Relaxed structures: FrNa2P

In FrNa2P, a fraction x of the Na atoms was replaced by Li. Every composition used one cell of 8 atoms with 4 of these sites, and the atoms and the lattice relaxed.

FrNa2P (Pmmn), relaxed in PBEsol (VASP):
{"group": "Pmmn", "origin": 2, "cell": {"a": 4.957, "b": 6.878, "c": 7.438}, "sites": [["Fr", "2a", 0.25, 0.25, 0.931], ["Na", "4e", 0.25, 0.0332, 0.3956], ["P", "2b", 0.25, 0.75, 0.6883]]}

FrNa2P (Pmmn), relaxed in mBEEF (VASP):
{"group": "Pmmn", "origin": 2, "cell": {"a": 4.922, "b": 7.03, "c": 7.403}, "sites": [["Fr", "2a", 0.25, 0.25, 0.9254], ["Na", "4e", 0.25, 0.0375, 0.3935], ["P", "2b", 0.25, 0.75, 0.6767]]}

FrNa2P (Pmmn), relaxed in HSE06 (VASP):
{"group": "Pmmn", "origin": 2, "cell": {"a": 4.983, "b": 7.061, "c": 7.444}, "sites": [["Fr", "2a", 0.25, 0.25, 0.9278], ["Na", "4e", 0.25, 0.0399, 0.4], ["P", "2b", 0.25, 0.75, 0.6804]]}

Fr2Na3LiP2 (Pm), relaxed in r2SCAN (VASP):
{"group": "Pm", "cell": {"a": 7.08, "b": 4.855, "c": 7.243, "beta": 90.38}, "sites": [["Fr", "1a", 0.9965, 0, 0.076], ["Fr", "1b", 0.5087, 0.5, 0.9131], ["Li", "1a", 0.7984, 0, 0.5825], ["Na", "1a", 0.2008, 0, 0.6083], ["Na", "1b", 0.2911, 0.5, 0.3985], ["Na", "1b", 0.7075, 0.5, 0.4021], ["P", "1a", 0.5102, 0, 0.347], ["P", "1b", 0.9868, 0.5, 0.6724]]}

Fr2Na3LiP2 (Pm), relaxed in HSE06 (VASP):
{"group": "Pm", "cell": {"a": 7.063, "b": 4.869, "c": 7.243, "beta": 90.45}, "sites": [["Fr", "1a", 0.9957, 0, 0.0756], ["Fr", "1b", 0.5093, 0.5, 0.913], ["Li", "1a", 0.7962, 0, 0.5813], ["Na", "1a", 0.2021, 0, 0.6081], ["Na", "1b", 0.2909, 0.5, 0.3984], ["Na", "1b", 0.7076, 0.5, 0.4032], ["P", "1a", 0.5111, 0, 0.3443], ["P", "1b", 0.987, 0.5, 0.6762]]}

FrNaLiP (Pmn21), relaxed in r2SCAN (VASP):
{"group": "Pmn2_1", "cell": {"a": 4.705, "b": 7.06, "c": 7.091}, "sites": [["Fr", "2a", 0, 0.908, 0.989], ["Li", "2a", 0, 0.4207, 0.1972], ["Na", "2a", 0, 0.391, 0.8042], ["P", "2a", 0, 0.6473, 0.5096]]}

FrNaLiP (Pmn21), relaxed in HSE06 (VASP):
{"group": "Pmn2_1", "cell": {"a": 4.709, "b": 7.036, "c": 7.093}, "sites": [["Fr", "2a", 0, 0.9068, 0.9886], ["Li", "2a", 0, 0.4205, 0.1978], ["Na", "2a", 0, 0.3921, 0.8041], ["P", "2a", 0, 0.6493, 0.5095]]}

Fr2NaLi3P2 (Pm), relaxed in r2SCAN (VASP):
{"group": "Pm", "cell": {"a": 6.89, "b": 4.514, "c": 7.098, "beta": 90.41}, "sites": [["Fr", "1a", 0.0864, 0, 0.0272], ["Fr", "1b", 0.892, 0.5, 0.5032], ["Li", "1a", 0.5809, 0, 0.1746], ["Li", "1a", 0.589, 0, 0.8072], ["Li", "1b", 0.4381, 0.5, 0.308], ["Na", "1b", 0.3806, 0.5, 0.6986], ["P", "1a", 0.3947, 0, 0.4765], ["P", "1b", 0.6383, 0.5, 0.0046]]}

Fr2NaLi3P2 (Pm), relaxed in HSE06 (VASP):
{"group": "Pm", "cell": {"a": 6.852, "b": 4.511, "c": 7.142, "beta": 90.74}, "sites": [["Fr", "1a", 0.0876, 0, 0.0292], ["Fr", "1b", 0.8874, 0.5, 0.5031], ["Li", "1a", 0.5782, 0, 0.1732], ["Li", "1a", 0.5892, 0, 0.8105], ["Li", "1b", 0.4386, 0.5, 0.3072], ["Na", "1b", 0.3821, 0.5, 0.6959], ["P", "1a", 0.3985, 0, 0.4756], ["P", "1b", 0.6384, 0.5, 0.0053]]}

FrLi2P (Pmmn), relaxed in r2SCAN (VASP):
{"group": "Pmmn", "origin": 2, "cell": {"a": 4.364, "b": 6.965, "c": 6.781}, "sites": [["Fr", "2a", 0.25, 0.25, 0.9068], ["Li", "4e", 0.25, 0.068, 0.4266], ["P", "2b", 0.25, 0.75, 0.6107]]}

FrLi2P (Pmmn), relaxed in mBEEF (VASP):
{"group": "Pmmn", "origin": 2, "cell": {"a": 4.347, "b": 6.974, "c": 6.777}, "sites": [["Fr", "2a", 0.25, 0.25, 0.9087], ["Li", "4e", 0.25, 0.0691, 0.432], ["P", "2b", 0.25, 0.75, 0.6052]]}

FrLi2P (Pmmn), relaxed in HSE06 (VASP):
{"group": "Pmmn", "origin": 2, "cell": {"a": 4.369, "b": 6.981, "c": 6.737}, "sites": [["Fr", "2a", 0.25, 0.25, 0.9056], ["Li", "4e", 0.25, 0.068, 0.4275], ["P", "2b", 0.25, 0.75, 0.6108]]}
